Relaxed surfaces of Sc4O2B3Be (P-6m2)

Miller indices refer to the conventional cell with roughly a = 3.2 Å, c = 12.1 Å. A slab's termination, or an adsorbate's site, needn't be the most stable one. Unless it was free, the lattice is the bulk crystal's, which may come from another functional.

A (0001) slab (3 B, 1 Be, 2 O and 4 Sc atoms), relaxed in r2SCAN with the first 5 atoms held:
10
Lattice="3.1969 0 0 -1.5985 2.7686 0 0 0 25.7795" pbc="T T F"
Sc 0 0 10.875
O 0 1.846 12.232
Sc 1.598 0.923 13.525
B 0 0 15.281
Be 0 1.846 15.281
Sc 0 0 7.449
B 0 1.846 9.119
B 1.598 0.923 9.198
Sc 1.598 0.923 17.246
O 0 1.846 17.973

A (10-14) slab (15 B, 5 Be, 10 O and 20 Sc atoms), relaxed in r2SCAN with the first 14 atoms held:
50
Lattice="3.1969 0 0 0 16.5035 0 0 0 24.4793" pbc="T T F"
Sc 1.598 12.2 10.652
B 1.598 9.691 10.871
B 0 0.82 11.555
Sc 0 14.784 11.746
Sc 1.598 2.741 12.049
Be 1.598 0.201 12.24
O 0 4.319 12.233
B 1.598 8.453 12.24
O 0 12.586 12.246
Sc 1.598 5.945 12.459
Sc 0 10.342 12.705
B 0 7.834 12.924
B 1.598 15.466 13.608
Sc 1.598 12.926 13.799
B 0 4.758 7.549
Sc 0 1.902 7.67
Be 1.598 3.904 7.791
Sc 1.598 6.499 7.931
O 0 8.08 8.128
B 1.598 12.129 8.282
O 0 16.209 8.283
Sc 1.598 9.632 8.437
Sc 0 13.993 8.505
B 0 11.557 8.848
B 1.598 2.603 9.328
Sc 1.598 0.075 9.633
Sc 0 4.593 9.877
Be 0 2.063 10.147
O 1.598 6.159 10.133
B 0 10.309 10.201
O 1.598 14.41 10.159
Sc 0 7.803 10.418
Sc 0 0.903 14.088
B 0 6.621 14.234
O 1.598 2.497 14.298
O 1.598 10.72 14.314
Be 0 14.829 14.344
Sc 0 4.16 14.428
Sc 1.598 8.495 14.731
B 1.598 6.031 14.92
B 0 13.599 15.787
Sc 0 10.922 15.895
Sc 1.598 15.576 16.123
O 0 8.852 16.185
O 0 0.681 16.31
B 1.598 4.834 16.346
Sc 1.598 2.358 16.499
Be 1.598 12.919 16.539
Sc 0 6.746 16.644
B 0 4.164 16.749

A (10-13) slab (15 B, 5 Be, 10 O and 20 Sc atoms), relaxed in r2SCAN with the first 18 atoms held:
50
Lattice="3.1969 0 0 1.5985 14.7888 0 0 0 25.7866" pbc="T T F"
Be 1.598 4.544 10.886
O 3.197 0.466 11.464
B 3.197 11.161 12.031
Sc 1.598 13.096 12.23
B 1.598 3.507 12.413
Sc 3.197 5.478 12.636
O 1.598 7.066 12.598
Sc 3.197 8.707 12.597
B 1.598 10.642 12.795
Sc 1.598 1.018 12.954
Be 3.197 2.989 13.177
O 3.197 13.7 13.755
B 1.598 9.606 14.322
Sc 3.197 11.541 14.52
B 3.197 1.952 14.704
Sc 1.598 3.923 14.926
O 3.197 5.511 14.889
Sc 1.598 7.152 14.887
Sc 3.197 1.188 7.639
B 3.197 14.178 7.697
B 1.598 6.905 7.929
Sc 3.197 8.659 8.031
O 1.598 10.231 8.029
Sc 3.197 11.779 8.131
Sc 1.598 4.198 8.304
B 1.598 13.699 8.331
Be 3.197 6.16 8.361
O 1.598 1.946 9.205
B 1.598 12.678 9.808
B 3.197 5.026 9.993
Sc 3.197 14.62 10.02
Sc 1.598 7.043 10.262
O 3.197 8.615 10.295
Sc 1.598 10.252 10.337
B 3.197 12.152 10.542
Sc 3.197 2.574 10.605
B 3.197 9.064 15.057
Sc 1.598 14.278 15.311
Be 1.598 1.435 15.52
O 1.598 12.177 16.024
B 3.197 7.989 16.566
Sc 1.598 9.914 17.001
B 1.598 0.435 17.14
B 1.598 7.413 17.145
Sc 3.197 2.416 17.191
O 1.598 3.988 17.165
Sc 3.197 5.654 17.152
Sc 3.197 12.644 17.509
Be 1.598 14.701 17.947
O 3.197 10.73 17.952

A (11-28) slab (30 B, 10 Be, 20 O and 40 Sc atoms), relaxed in r2SCAN:
100
Lattice="5.5372 0 0 0 17.6988 0 0 0 25.1724" pbc="T T F"
Be 1.741 4.202 7.334
Sc 1.187 1.648 7.354
B 0.03 4.704 7.483
O 1.678 8.784 7.74
Sc 2.63 10.773 7.697
O 2.01 17.363 7.673
Sc 0.846 6.832 7.819
B 1.879 13.034 7.939
Sc 2.732 15.272 7.918
B 3.55 13.022 7.983
Be 4.676 3.081 8.147
Sc 3.728 0.559 8.535
B 2.771 3.166 8.499
Sc 3.768 5.509 8.762
O 4.67 7.531 8.764
Sc 0.002 9.595 8.771
B 4.571 11.83 8.761
O 4.536 16.152 8.785
B 0.891 11.919 8.882
Sc 5.474 14.158 8.884
B 0.018 1.864 9.506
Sc 0.928 17.203 9.591
Be 1.882 1.937 9.654
O 1.854 6.412 9.7
Sc 2.765 8.467 9.715
Sc 0.964 4.322 9.789
O 1.836 15.188 9.894
B 1.817 10.765 9.978
B 3.66 10.758 9.971
Sc 2.757 13.066 10.203
O 4.623 5.178 10.741
B 2.783 0.772 10.833
Be 4.66 0.778 10.803
Sc 3.717 3.127 10.849
Sc 5.536 7.296 10.819
Sc 3.707 16.069 10.83
B 0.908 9.612 11.02
B 4.593 9.611 11.025
O 4.636 13.995 11.022
Sc 5.515 11.937 11.186
Sc 2.755 6.129 11.816
O 1.862 4.058 11.868
Sc 0.953 14.909 11.971
B 0.002 17.347 12.027
Be 1.866 17.319 11.998
Sc 0.96 1.998 12.053
B 1.835 8.47 12.068
B 3.685 8.466 12.066
O 1.832 12.862 12.203
Sc 2.767 10.792 12.308
Sc 5.536 4.972 12.865
O 4.6 2.902 12.969
B 0.916 7.298 13.106
B 4.604 7.294 13.105
Sc 3.729 13.766 13.12
B 2.771 16.116 13.146
Sc 3.722 0.855 13.201
Be 4.634 16.144 13.175
O 4.631 11.706 13.304
Sc 5.523 9.635 13.357
Sc 2.747 3.827 13.987
B 1.824 6.153 14.147
O 1.868 1.769 14.15
B 3.677 6.152 14.153
Sc 0.949 12.637 14.324
B 0.014 14.992 14.34
Sc 0.939 17.394 14.342
Sc 2.767 8.468 14.354
O 1.854 10.586 14.431
Be 1.891 14.986 14.369
Sc 5.525 2.698 14.969
B 0.891 5.006 15.202
B 4.585 4.999 15.195
O 4.605 0.576 15.279
Sc 3.733 11.442 15.383
Sc 5.534 7.297 15.457
O 4.623 9.352 15.472
Be 4.651 13.827 15.518
Sc 3.697 16.26 15.581
B 2.786 13.9 15.666
Sc 2.705 1.606 16.288
B 3.66 3.845 16.291
B 1.802 3.934 16.412
Sc 2.771 6.169 16.401
O 1.901 8.233 16.408
Sc 1 10.255 16.411
O 1.767 17.311 16.387
Sc 0.959 15.205 16.638
B 0.003 12.598 16.673
Be 1.907 12.683 17.025
B 0.782 2.742 17.189
B 4.647 2.73 17.234
Sc 5.501 0.492 17.254
O 4.447 6.98 17.432
Sc 3.615 8.932 17.353
Sc 5.399 4.991 17.476
O 4.779 16.1 17.499
B 2.799 11.06 17.689
Be 4.509 11.562 17.838
Sc 3.956 14.116 17.818
